Relaxed point defects in CaAl2O4 (P21/m)

Each is one defect in a periodic cell, named by the atoms that it adds and removes. Nearby atoms may have rearranged, and its site needn't be the most stable one. Unless it was free, the lattice is the bulk crystal's, which may come from another functional.

One O vacancy (Al32Ca16O63, charge +2), loosely relaxed in r2SCAN:
111
Lattice="-4.1752 7.5231 -6.9069 -4.1752 -7.5231 -6.9069 -11.1189 0 0.0155" pbc="T T T"
Al -10.455 -0.938 -12.91
O -17.396 -0.931 -11.672
O -14.607 -0.926 -11.706
O -11.887 -0.936 -11.688
O -8.993 -0.935 -11.715
Ca -13.214 -2.839 -10.855
Ca -7.662 -2.833 -10.853
Ca -13.213 0.938 -10.825
Ca -7.664 0.938 -10.827
Ca -10.427 -0.931 -9.863
Ca -10.427 2.808 -9.863
Ca -15.993 -0.933 -9.798
Ca -15.993 2.81 -9.799
O -14.625 -2.859 -8.985
O -11.778 -2.85 -9.004
O -9.089 -2.865 -8.989
O -6.211 -2.841 -9.019
O -14.648 0.939 -8.985
O -11.771 0.939 -9.021
O -9.074 0.938 -9
O -6.212 0.939 -9.009
O -14.625 4.736 -8.985
O -11.777 4.727 -9.003
O -9.09 4.743 -8.989
O -6.211 4.718 -9.019
Al -13.198 -2.776 -7.806
Al -7.625 -2.841 -7.793
Al -13.197 0.938 -7.8
Al -7.629 0.938 -7.788
Al -13.197 4.653 -7.806
Al -7.626 4.718 -7.793
Al -4.909 -6.585 -7.688
Al -10.437 -2.802 -7.697
Al -4.882 -2.847 -7.681
Al -10.435 0.938 -7.692
Al -4.885 0.939 -7.666
Al -10.437 4.679 -7.697
Al -4.883 4.723 -7.681
O -7.661 -4.723 -7.394
O -4.849 -4.721 -7.421
O -7.644 -0.96 -7.402
O -4.866 -0.96 -7.416
O -13.21 -0.929 -7.408
O -10.421 -0.937 -7.433
O -13.211 2.806 -7.408
O -10.421 2.814 -7.433
O -7.644 2.837 -7.401
O -4.866 2.837 -7.416
O -7.66 6.6 -7.394
O -4.849 6.597 -7.42
O -13.109 -4.82 -7.293
O -10.502 -4.783 -7.337
O -13.11 6.697 -7.293
O -10.502 6.66 -7.337
O -14.588 -6.585 -6.386
O -9.082 -6.585 -6.381
O -6.268 -6.585 -6.404
O -14.561 -2.853 -6.398
O -11.824 -2.751 -6.422
O -9.066 -2.846 -6.395
O -6.263 -2.845 -6.41
O -14.602 0.939 -6.382
O -11.819 0.938 -6.416
O -9.033 0.938 -6.399
O -6.265 0.938 -6.407
O -11.824 4.628 -6.422
O -14.561 4.73 -6.398
O -9.066 4.723 -6.395
O -6.263 4.722 -6.41
Al -14.58 -4.723 -6.099
Al -9.027 -4.717 -6.111
Al -14.582 -0.946 -6.125
Al -9.024 -0.947 -6.142
Al -14.583 2.823 -6.124
Al -9.024 2.824 -6.142
Al -14.58 6.6 -6.098
Al -9.027 6.594 -6.111
Al -6.279 -4.708 -6.004
Al -6.277 -0.953 -6.027
Al -11.836 -0.896 -6.014
Al -11.836 2.773 -6.014
Al -6.277 2.83 -6.027
Al -11.838 -4.449 -5.934
Al -11.838 6.326 -5.933
O -13.221 -4.716 -4.765
O -10.431 -4.72 -4.8
O -7.711 -4.711 -4.782
O -4.817 -4.712 -4.809
O -4.826 -0.964 -4.823
O -13.253 -0.942 -4.796
O -10.387 -0.936 -4.822
O -7.698 -0.95 -4.793
O -13.253 2.819 -4.796
O -10.387 2.812 -4.822
O -7.697 2.826 -4.793
O -4.827 2.842 -4.823
Ca -9.042 0.937 -3.998
Ca -3.462 0.939 -3.984
Ca -9.038 -2.809 -3.947
Ca -3.487 -2.814 -3.946
Ca -6.252 -0.979 -2.992
Ca -11.827 -0.948 -2.961
Ca -11.828 2.825 -2.961
Ca -6.251 2.858 -2.991
O -10.497 0.938 -2.135
O -4.867 0.938 -2.135
O -2.037 0.938 -2.122
O -7.603 0.939 -1.99
Al -9.137 0.938 -0.992
Al -6.136 0.938 -0.888
Al -3.422 0.938 -0.9

One Ca vacancy (Al32Ca15O64, charge -2), relaxed in r2SCAN:
111
Lattice="-4.1752 7.5231 -6.9069 -4.1752 -7.5231 -6.9069 -11.1189 0 0.0155" pbc="T T T"
Al -16.02 -0.958 -12.916
Al -18.759 -0.867 -12.923
O -9.045 -1.057 -11.756
O -17.39 -1.056 -11.711
O -14.562 -0.933 -11.72
O -11.872 -0.933 -11.702
Ca -7.654 -2.786 -10.872
Ca -13.217 -2.79 -10.843
Ca -13.218 0.94 -10.837
Ca -16.106 -0.869 -9.867
Ca -10.299 -0.858 -9.886
Ca -16.104 2.748 -9.867
Ca -10.299 2.738 -9.887
O -14.64 -2.823 -8.992
O -11.777 -2.825 -9.016
O -9.077 -2.813 -8.993
O -6.215 -2.819 -9.022
O -14.622 0.938 -8.974
O -11.78 0.939 -9.003
O -6.158 0.94 -8.967
O -14.64 4.703 -8.993
O -11.777 4.704 -9.016
O -9.077 4.692 -8.993
O -6.215 4.699 -9.022
O -9.13 0.94 -8.927
Al -7.626 0.939 -7.905
Al -13.202 -2.842 -7.775
Al -7.63 -2.812 -7.797
Al -13.187 0.939 -7.785
Al -13.203 4.72 -7.775
Al -7.63 4.69 -7.797
Al -10.452 -6.584 -7.676
Al -4.882 -6.584 -7.677
Al -10.448 -2.807 -7.69
Al -4.872 -2.827 -7.68
Al -10.447 0.94 -7.652
Al -4.878 0.939 -7.665
Al -10.448 4.685 -7.69
Al -4.872 4.706 -7.68
O -13.209 -4.71 -7.389
O -10.427 -4.7 -7.422
O -7.65 -4.699 -7.405
O -4.874 -4.705 -7.429
O -13.201 -0.94 -7.383
O -10.432 -0.941 -7.399
O -7.652 -0.929 -7.403
O -4.865 -0.942 -7.408
O -13.201 2.819 -7.384
O -10.432 2.819 -7.398
O -7.652 2.809 -7.402
O -4.865 2.821 -7.408
O -13.209 6.589 -7.389
O -10.427 6.578 -7.422
O -7.65 6.578 -7.405
O -4.874 6.584 -7.429
O -14.601 -6.584 -6.409
O -11.818 -6.584 -6.402
O -9.041 -6.584 -6.397
O -6.273 -6.584 -6.416
O -14.594 -2.819 -6.392
O -11.812 -2.815 -6.418
O -9.04 -2.818 -6.391
O -6.28 -2.804 -6.431
O -14.594 0.939 -6.368
O -11.827 0.939 -6.387
O -6.259 0.939 -6.383
O -14.595 4.697 -6.392
O -11.812 4.693 -6.419
O -9.04 4.697 -6.391
O -6.28 4.684 -6.431
O -9.058 0.939 -6.339
Al -9.026 -4.703 -6.128
Al -14.581 -0.954 -6.116
Al -9.022 -0.93 -6.121
Al -14.581 2.832 -6.117
Al -9.022 2.809 -6.121
Al -9.027 6.581 -6.129
Al -14.583 -4.778 -6.015
Al -11.844 -4.687 -6.009
Al -6.273 -4.682 -6.024
Al -11.836 -0.949 -6.008
Al -6.28 -0.926 -6.024
Al -11.836 2.827 -6.008
Al -6.28 2.805 -6.025
Al -6.273 6.562 -6.024
O -10.386 -4.711 -4.813
O -7.696 -4.712 -4.796
O -13.215 -4.588 -4.804
O -4.869 -4.586 -4.85
O -10.392 -0.955 -4.795
O -13.251 -0.943 -4.776
O -7.694 -0.949 -4.783
O -4.829 -0.94 -4.809
O -13.252 2.821 -4.776
O -10.392 2.834 -4.795
O -7.694 2.827 -4.784
O -4.828 2.819 -4.809
Ca -3.481 -2.857 -3.965
Ca -3.482 0.938 -3.954
Ca -9.042 -2.858 -3.936
Ca -9.047 0.94 -3.941
Ca -6.252 -0.96 -2.952
Ca -6.253 2.839 -2.952
Ca -11.812 -0.952 -2.933
Ca -11.812 2.832 -2.933
O -10.469 0.939 -2.1
O -7.602 0.94 -2.108
O -4.908 0.94 -2.094
O -2.046 0.939 -2.118
Al -9.031 0.939 -0.862
Al -3.456 0.939 -0.883

One Ca vacancy (Al32Ca15O64, charge -1, atomic moments summing to 0.9 μB), loosely relaxed in r2SCAN:
111
Lattice="-4.1752 7.5231 -6.9069 -4.1752 -7.5231 -6.9069 -11.1189 0 0.0155" pbc="T T T"
Al -16.01 -0.956 -12.922
Al -18.758 -0.87 -12.935
O -9.048 -1.063 -11.766
O -17.391 -1.056 -11.717
O -14.563 -0.935 -11.719
O -11.871 -0.938 -11.704
Ca -7.651 -2.799 -10.861
Ca -13.222 -2.798 -10.842
Ca -13.218 0.938 -10.842
Ca -16.085 -0.882 -9.863
Ca -10.328 -0.868 -9.881
Ca -10.322 2.747 -9.881
Ca -16.09 2.764 -9.864
O -14.639 -2.824 -8.99
O -11.775 -2.823 -9.015
O -9.081 -2.812 -8.998
O -6.217 -2.819 -9.016
O -14.623 0.941 -8.974
O -11.781 0.941 -9
O -6.157 0.943 -8.964
O -14.638 4.703 -8.987
O -11.774 4.704 -9.014
O -9.081 4.693 -8.996
O -6.217 4.7 -9.016
O -9.126 0.939 -8.928
Al -7.624 0.94 -7.901
Al -13.201 -2.838 -7.78
Al -7.636 -2.817 -7.802
Al -13.189 0.939 -7.783
Al -13.199 4.719 -7.779
Al -7.636 4.694 -7.801
Al -10.451 -6.583 -7.681
Al -4.883 -6.583 -7.681
Al -10.448 -2.809 -7.691
Al -4.87 -2.828 -7.684
Al -4.868 0.939 -7.662
Al -10.447 4.688 -7.689
Al -4.871 4.707 -7.684
Al -10.453 0.939 -7.65
O -13.208 -4.71 -7.389
O -10.426 -4.699 -7.421
O -7.652 -4.701 -7.409
O -4.877 -4.706 -7.425
O -13.2 -0.941 -7.384
O -10.43 -0.941 -7.402
O -7.649 -0.933 -7.408
O -4.865 -0.944 -7.409
O -13.201 2.821 -7.382
O -10.431 2.819 -7.402
O -7.651 2.809 -7.407
O -4.864 2.822 -7.408
O -13.207 6.591 -7.389
O -10.426 6.58 -7.422
O -7.652 6.579 -7.408
O -4.875 6.585 -7.426
O -14.603 -6.582 -6.398
O -11.821 -6.582 -6.398
O -9.041 -6.583 -6.398
O -6.269 -6.585 -6.409
O -14.594 -2.818 -6.39
O -11.813 -2.813 -6.413
O -9.038 -2.819 -6.393
O -6.276 -2.805 -6.427
O -14.592 0.939 -6.364
O -11.828 0.939 -6.385
O -6.256 0.938 -6.385
O -14.596 4.698 -6.388
O -11.815 4.692 -6.415
O -9.04 4.697 -6.392
O -6.278 4.682 -6.43
O -9.057 0.938 -6.346
Al -9.026 -4.704 -6.126
Al -14.579 -0.95 -6.113
Al -9.022 -0.934 -6.118
Al -14.58 2.828 -6.111
Al -9.022 2.811 -6.12
Al -9.028 6.582 -6.127
Al -14.582 -4.773 -6.024
Al -11.833 -4.687 -6.011
Al -6.283 -4.687 -6.029
Al -11.839 -0.946 -6.001
Al -6.274 -0.926 -6.019
Al -11.838 2.825 -6.002
Al -6.277 2.805 -6.021
Al -6.286 6.564 -6.033
O -4.872 -4.585 -4.855
O -10.385 -4.71 -4.811
O -7.695 -4.709 -4.795
O -13.214 -4.589 -4.809
O -10.392 -0.95 -4.799
O -13.253 -0.946 -4.773
O -7.691 -0.948 -4.791
O -4.827 -0.946 -4.809
O -13.252 2.826 -4.774
O -10.391 2.827 -4.799
O -7.692 2.825 -4.79
O -4.83 2.825 -4.81
Ca -3.474 -2.849 -3.956
Ca -3.483 0.941 -3.954
Ca -9.046 -2.846 -3.934
Ca -9.043 0.937 -3.938
Ca -6.258 -0.949 -2.952
Ca -6.256 2.829 -2.953
Ca -11.807 -0.955 -2.936
Ca -11.808 2.833 -2.936
O -10.47 0.94 -2.094
O -7.603 0.941 -2.106
O -4.906 0.939 -2.092
O -2.044 0.938 -2.115
Al -9.028 0.94 -0.871
Al -3.458 0.938 -0.888

One Al vacancy (Al31Ca16O64, charge -3), loosely relaxed in r2SCAN:
111
Lattice="-4.1752 7.5231 -6.9069 -4.1752 -7.5231 -6.9069 -11.1189 0 0.0155" pbc="T T T"
Al -16.015 -0.938 -12.869
Al -10.459 -0.945 -12.923
O -17.433 -0.93 -11.684
O -14.556 -0.939 -11.725
O -11.868 -0.939 -11.699
O -9.018 -0.939 -11.723
Ca -7.608 -2.836 -10.878
Ca -13.144 0.942 -10.882
Ca -7.729 0.941 -10.883
Ca -13.259 -2.802 -10.847
Ca -10.42 -0.933 -9.839
Ca -10.42 2.818 -9.839
Ca -15.989 -0.702 -9.618
Ca -15.989 2.588 -9.618
O -14.451 0.942 -9.168
O -6.385 0.942 -9.201
O -14.631 -2.863 -8.971
O -6.224 -2.866 -9.009
O -11.778 -2.824 -9.015
O -9.083 -2.829 -9.001
O -11.736 0.942 -9.011
O -9.103 0.942 -8.981
O -14.632 4.747 -8.971
O -11.778 4.709 -9.015
O -9.083 4.714 -9.001
O -6.225 4.752 -9.01
Al -13.2 -2.828 -7.769
Al -7.626 -2.821 -7.788
Al -13.266 0.942 -7.811
Al -7.522 0.942 -7.82
Al -13.2 4.711 -7.77
Al -7.627 4.705 -7.789
Al -10.449 -6.581 -7.691
Al -4.885 -6.581 -7.689
Al -10.45 -2.83 -7.677
Al -4.891 -2.831 -7.659
Al -10.441 0.942 -7.671
Al -10.45 4.714 -7.677
Al -4.892 4.715 -7.66
O -13.196 -4.715 -7.388
O -10.43 -4.707 -7.428
O -7.657 -4.715 -7.403
O -4.868 -4.716 -7.416
O -13.201 -0.959 -7.401
O -10.43 -0.956 -7.412
O -7.655 -0.957 -7.414
O -4.889 -1.047 -7.378
O -13.201 2.843 -7.401
O -10.43 2.84 -7.412
O -7.655 2.841 -7.414
O -4.89 2.931 -7.378
O -13.197 6.598 -7.388
O -10.43 6.591 -7.429
O -7.657 6.599 -7.404
O -4.868 6.599 -7.416
O -14.603 -6.581 -6.39
O -11.816 -6.582 -6.403
O -9.043 -6.581 -6.405
O -6.269 -6.581 -6.41
O -6.292 -2.854 -6.396
O -14.579 -2.846 -6.364
O -11.821 -2.831 -6.404
O -9.047 -2.83 -6.396
O -11.802 0.942 -6.404
O -9.083 0.942 -6.37
O -14.579 4.73 -6.364
O -11.821 4.715 -6.404
O -9.048 4.715 -6.396
O -6.292 4.739 -6.397
O -14.453 0.943 -6.305
O -6.423 0.943 -6.309
Al -14.635 -0.859 -6.18
Al -14.635 2.745 -6.179
Al -14.575 -4.701 -6.109
Al -9.035 -4.702 -6.13
Al -9.01 -0.933 -6.133
Al -6.234 -0.848 -6.075
Al -6.234 2.734 -6.074
Al -9.011 2.818 -6.133
Al -14.575 6.585 -6.109
Al -9.035 6.586 -6.13
Al -11.84 -4.701 -5.963
Al -6.284 -4.693 -6.016
Al -11.854 -0.929 -6.017
Al -11.854 2.813 -6.017
O -13.258 -4.712 -4.777
O -10.381 -4.701 -4.818
O -7.693 -4.701 -4.792
O -4.842 -4.702 -4.816
O -13.24 -0.966 -4.775
O -7.71 -0.977 -4.786
O -10.395 -0.949 -4.809
O -4.821 -0.925 -4.794
O -10.395 2.833 -4.809
O -4.821 2.811 -4.794
O -13.239 2.85 -4.775
O -7.711 2.861 -4.786
Ca -3.433 -2.805 -3.973
Ca -9.027 0.941 -3.973
Ca -3.458 0.943 -3.994
Ca -9.083 -2.838 -3.94
Ca -6.252 -0.946 -2.988
Ca -6.251 2.831 -2.987
Ca -11.809 -0.967 -2.948
Ca -11.81 2.852 -2.947
O -10.458 0.942 -2.087
O -7.604 0.942 -2.116
O -4.906 0.941 -2.1
O -2.037 0.942 -2.114
Al -9.012 0.942 -0.876
Al -3.463 0.942 -0.898

One Al vacancy (Al31Ca16O64, charge -2, atomic moments summing to 0.9 μB), loosely relaxed in r2SCAN:
111
Lattice="-4.1752 7.5231 -6.9069 -4.1752 -7.5231 -6.9069 -11.1189 0 0.0155" pbc="T T T"
Al -16.015 -0.938 -12.871
Al -10.46 -0.933 -12.922
O -17.432 -0.931 -11.679
O -14.558 -0.948 -11.72
O -11.87 -0.942 -11.698
O -9.016 -0.936 -11.723
Ca -7.611 -2.826 -10.873
Ca -13.153 0.942 -10.878
Ca -7.719 0.942 -10.895
Ca -13.261 -2.797 -10.842
Ca -10.433 -0.934 -9.848
Ca -10.433 2.817 -9.848
Ca -15.981 -0.708 -9.636
Ca -15.981 2.592 -9.637
O -14.464 0.942 -9.169
O -6.391 0.942 -9.173
O -6.221 -2.857 -9.009
O -14.636 -2.848 -8.972
O -11.777 -2.828 -9.017
O -9.084 -2.822 -8.998
O -11.749 0.942 -9.003
O -9.119 0.941 -8.994
O -14.636 4.732 -8.972
O -11.777 4.712 -9.017
O -9.084 4.706 -8.998
O -6.221 4.74 -9.009
Al -7.591 0.942 -7.876
Al -13.199 -2.824 -7.77
Al -7.63 -2.831 -7.798
Al -13.278 0.942 -7.817
Al -13.199 4.708 -7.77
Al -7.629 4.715 -7.798
Al -10.451 -6.581 -7.68
Al -4.885 -6.581 -7.688
Al -10.451 -2.827 -7.675
Al -4.889 -2.835 -7.665
Al -10.454 0.942 -7.678
Al -10.451 4.711 -7.675
Al -4.889 4.719 -7.665
O -13.196 -4.71 -7.387
O -10.428 -4.703 -7.423
O -7.659 -4.715 -7.404
O -4.868 -4.714 -7.416
O -13.202 -0.954 -7.401
O -4.901 -1.04 -7.367
O -10.426 -0.948 -7.411
O -7.643 -0.946 -7.412
O -13.202 2.838 -7.401
O -10.426 2.832 -7.411
O -7.643 2.831 -7.412
O -4.901 2.924 -7.368
O -13.196 6.594 -7.387
O -10.428 6.587 -7.423
O -7.659 6.599 -7.404
O -4.868 6.598 -7.416
O -14.602 -6.581 -6.389
O -11.817 -6.581 -6.398
O -9.043 -6.581 -6.401
O -6.27 -6.581 -6.41
O -6.295 -2.867 -6.394
O -14.583 -2.84 -6.363
O -11.818 -2.825 -6.401
O -9.04 -2.822 -6.392
O -11.8 0.942 -6.398
O -9.032 0.942 -6.389
O -14.583 4.724 -6.363
O -11.818 4.708 -6.401
O -9.04 4.707 -6.392
O -6.295 4.751 -6.394
O -14.483 0.942 -6.301
O -6.371 0.942 -6.332
Al -14.627 -0.867 -6.172
Al -14.627 2.752 -6.173
Al -14.574 -4.699 -6.11
Al -9.035 -4.702 -6.128
Al -6.23 -0.966 -6.067
Al -9.011 -0.936 -6.139
Al -9.011 2.82 -6.14
Al -6.23 2.85 -6.067
Al -14.573 6.583 -6.111
Al -9.034 6.586 -6.128
Al -11.84 -4.701 -5.964
Al -6.285 -4.706 -6.015
Al -11.854 -0.928 -6.015
Al -11.854 2.813 -6.015
O -13.257 -4.708 -4.772
O -10.383 -4.69 -4.813
O -7.695 -4.697 -4.791
O -4.841 -4.702 -4.816
O -13.244 -0.963 -4.775
O -10.379 -0.942 -4.81
O -7.677 -0.92 -4.812
O -4.832 -0.933 -4.797
O -13.244 2.847 -4.775
O -10.379 2.827 -4.811
O -7.676 2.805 -4.812
O -4.832 2.817 -4.797
Ca -3.436 -2.812 -3.966
Ca -9.048 0.942 -3.952
Ca -3.46 0.942 -3.985
Ca -9.085 -2.841 -3.935
Ca -6.241 -0.941 -2.967
Ca -6.241 2.824 -2.967
Ca -11.815 -0.964 -2.947
Ca -11.815 2.848 -2.947
O -10.46 0.942 -2.085
O -7.603 0.942 -2.113
O -4.91 0.942 -2.097
O -2.037 0.942 -2.114
Al -9.011 0.942 -0.87
Al -3.464 0.942 -0.897

One interstitial O atom (Al32Ca16O65, charge -2), loosely relaxed in r2SCAN:
113
Lattice="-4.1752 7.5231 -6.9069 -4.1752 -7.5231 -6.9069 -11.1189 0 0.0155" pbc="T T T"
Al -16.001 -0.934 -12.943
Al -10.445 -0.904 -12.931
O -17.447 -1.027 -11.757
O -14.525 -1.032 -11.791
O -8.998 -0.91 -11.751
O -11.858 -0.917 -11.723
O -15.972 1.137 -11.117
Ca -13.211 -2.771 -10.853
Ca -7.644 -2.769 -10.878
Ca -13.487 0.992 -10.878
Ca -7.411 0.98 -10.872
Ca -10.42 -0.888 -9.872
Ca -15.98 -0.746 -9.926
Ca -10.423 2.791 -9.917
Ca -15.993 2.826 -9.758
O -14.613 -2.79 -8.998
O -11.76 -2.799 -9.04
O -9.063 -2.765 -9.028
O -6.205 -2.77 -9.048
O -11.777 0.977 -9.024
O -9.057 0.979 -9.004
O -14.631 4.725 -8.997
O -11.764 4.701 -9.05
O -9.065 4.702 -9.025
O -6.214 4.743 -9.015
O -14.612 0.984 -8.857
O -6.233 0.978 -8.893
Al -10.408 -6.546 -7.764
Al -13.149 -2.848 -7.757
Al -7.622 -2.776 -7.829
Al -13.165 0.963 -7.774
Al -7.638 0.974 -7.769
Al -13.182 4.724 -7.813
Al -7.624 4.723 -7.806
Al -4.865 -6.553 -7.706
Al -10.464 -2.839 -7.667
Al -4.868 -2.755 -7.733
Al -10.435 0.968 -7.701
Al -10.429 4.715 -7.721
Al -4.879 4.731 -7.69
Al -4.881 0.964 -7.619
O -10.338 -4.698 -7.509
O -4.867 -4.672 -7.462
O -13.213 6.59 -7.451
O -10.392 6.588 -7.484
O -13.227 -4.706 -7.419
O -7.614 -4.677 -7.446
O -13.201 -0.895 -7.39
O -10.407 -0.897 -7.437
O -7.63 -0.896 -7.401
O -4.866 -0.894 -7.409
O -13.195 2.846 -7.381
O -10.416 2.842 -7.43
O -7.629 2.848 -7.389
O -4.869 2.848 -7.384
O -7.627 6.608 -7.426
O -4.86 6.611 -7.448
O -11.807 -6.638 -6.602
O -11.808 4.72 -6.454
O -14.576 -6.562 -6.401
O -9.045 -6.564 -6.418
O -6.251 -6.558 -6.447
O -14.609 -2.776 -6.415
O -9.005 -2.779 -6.443
O -6.253 -2.786 -6.449
O -11.813 -2.748 -6.437
O -11.805 0.973 -6.407
O -9.031 0.975 -6.393
O -14.601 4.72 -6.408
O -9.018 4.719 -6.432
O -6.255 4.736 -6.417
O -14.596 0.975 -6.31
O -6.259 0.972 -6.332
Al -9.004 -4.653 -6.185
Al -14.584 -4.644 -6.159
Al -9.02 -0.924 -6.155
Al -14.578 6.602 -6.15
Al -9.006 6.598 -6.158
Al -6.265 -4.666 -6.052
Al -14.568 -0.916 -6.126
Al -14.571 2.856 -6.108
Al -9.015 2.864 -6.137
Al -11.829 -0.939 -6.036
Al -6.268 -0.92 -6.024
Al -11.825 2.855 -6.025
Al -6.268 2.857 -6.006
Al -11.847 -5.142 -5.575
O -4.841 -4.671 -4.861
O -10.282 -4.528 -4.856
O -7.671 -4.669 -4.841
O -13.365 -4.53 -4.778
O -13.245 -0.91 -4.781
O -10.373 -0.909 -4.828
O -7.691 -0.932 -4.806
O -4.821 -0.933 -4.815
O -13.232 2.867 -4.783
O -10.38 2.862 -4.826
O -7.693 2.871 -4.794
O -4.816 2.878 -4.802
Ca -9.028 -2.803 -3.981
Ca -3.485 -2.79 -3.972
Ca -9.03 0.965 -3.989
Ca -3.46 0.968 -3.962
Ca -11.794 -0.931 -2.968
Ca -6.248 -0.931 -2.983
Ca -11.791 2.881 -2.955
Ca -6.237 2.881 -2.965
O -7.573 0.966 -2.216
O -4.862 0.937 -2.135
O -10.458 0.961 -2.125
O -2.017 0.962 -2.14
Al -8.999 0.986 -0.954
Al -3.435 0.964 -0.908

One interstitial O atom (Al32Ca16O65, charge -1, atomic moments summing to 0.9 μB), relaxed in r2SCAN:
113
Lattice="-4.1752 7.5231 -6.9069 -4.1752 -7.5231 -6.9069 -11.1189 0 0.0155" pbc="T T T"
Al -16.005 -0.939 -12.913
Al -10.444 -0.913 -12.94
O -14.519 -1.046 -11.772
O -8.998 -0.919 -11.755
O -17.456 -1.063 -11.741
O -11.858 -0.918 -11.725
O -16.012 0.969 -11.003
Ca -13.195 -2.792 -10.873
Ca -7.658 -2.797 -10.877
Ca -13.448 0.967 -10.877
Ca -7.39 0.969 -10.891
Ca -15.973 -0.928 -9.877
Ca -10.413 -0.868 -9.902
Ca -10.412 2.802 -9.902
Ca -15.974 2.863 -9.877
O -14.627 -2.798 -9.004
O -11.761 -2.784 -9.04
O -9.068 -2.783 -9.018
O -6.207 -2.798 -9.031
O -11.771 0.968 -9.033
O -9.055 0.966 -9.01
O -14.628 4.73 -9.006
O -11.762 4.718 -9.041
O -9.069 4.718 -9.019
O -6.208 4.733 -9.032
O -14.606 0.969 -8.894
O -6.219 0.969 -8.934
Al -13.179 -2.79 -7.807
Al -7.621 -2.786 -7.811
Al -13.163 0.967 -7.785
Al -7.63 0.968 -7.787
Al -13.18 4.724 -7.808
Al -7.621 4.721 -7.812
Al -10.431 -6.556 -7.695
Al -4.87 -6.556 -7.697
Al -10.432 -2.783 -7.708
Al -4.879 -2.786 -7.7
Al -10.432 0.967 -7.703
Al -4.875 0.968 -7.666
Al -10.433 4.717 -7.708
Al -4.879 4.72 -7.701
O -13.193 -4.671 -7.416
O -10.414 -4.67 -7.446
O -7.634 -4.676 -7.426
O -4.858 -4.675 -7.446
O -13.191 -0.909 -7.397
O -10.414 -0.905 -7.436
O -7.631 -0.908 -7.403
O -4.864 -0.911 -7.417
O -13.191 2.843 -7.397
O -10.415 2.839 -7.436
O -7.631 2.843 -7.403
O -4.864 2.846 -7.418
O -13.194 6.605 -7.418
O -10.413 6.605 -7.447
O -7.634 6.611 -7.426
O -4.859 6.61 -7.447
O -14.572 -6.556 -6.396
O -11.811 -6.556 -6.437
O -9.045 -6.556 -6.401
O -6.253 -6.556 -6.436
O -14.599 -2.779 -6.416
O -11.808 -2.781 -6.443
O -9.017 -2.779 -6.43
O -6.257 -2.795 -6.426
O -11.804 0.967 -6.411
O -9.032 0.968 -6.395
O -6.252 0.967 -6.368
O -14.6 4.714 -6.418
O -11.809 4.714 -6.444
O -9.017 4.714 -6.431
O -6.257 4.729 -6.427
O -14.592 0.968 -6.341
Al -9.005 -4.657 -6.151
Al -9.005 6.593 -6.152
Al -14.581 -4.652 -6.141
Al -14.572 -0.911 -6.129
Al -9.014 -0.913 -6.145
Al -14.572 2.847 -6.129
Al -9.014 2.849 -6.145
Al -14.582 6.587 -6.142
Al -6.269 -4.676 -6.033
Al -11.828 -4.649 -6.006
Al -11.826 -0.917 -6.029
Al -6.266 -0.912 -6.023
Al -6.267 2.847 -6.023
Al -11.826 2.851 -6.029
O -10.344 -4.54 -4.864
O -7.683 -4.669 -4.817
O -4.823 -4.668 -4.848
O -13.279 -4.524 -4.833
O -13.239 -0.918 -4.791
O -10.378 -0.912 -4.828
O -7.688 -0.917 -4.797
O -4.819 -0.925 -4.816
O -10.378 2.849 -4.827
O -13.238 2.853 -4.792
O -7.688 2.853 -4.797
O -4.819 2.862 -4.817
Ca -9.019 -2.794 -3.967
Ca -3.483 -2.792 -3.97
Ca -9.029 0.968 -3.961
Ca -3.472 0.968 -3.962
Ca -11.799 -0.921 -2.96
Ca -6.243 -0.921 -2.964
Ca -11.8 2.856 -2.958
Ca -6.242 2.855 -2.964
O -10.453 0.967 -2.099
O -7.588 0.967 -2.128
O -4.89 0.967 -2.105
O -2.025 0.968 -2.133
Al -9.006 0.967 -0.892
Al -3.443 0.968 -0.9
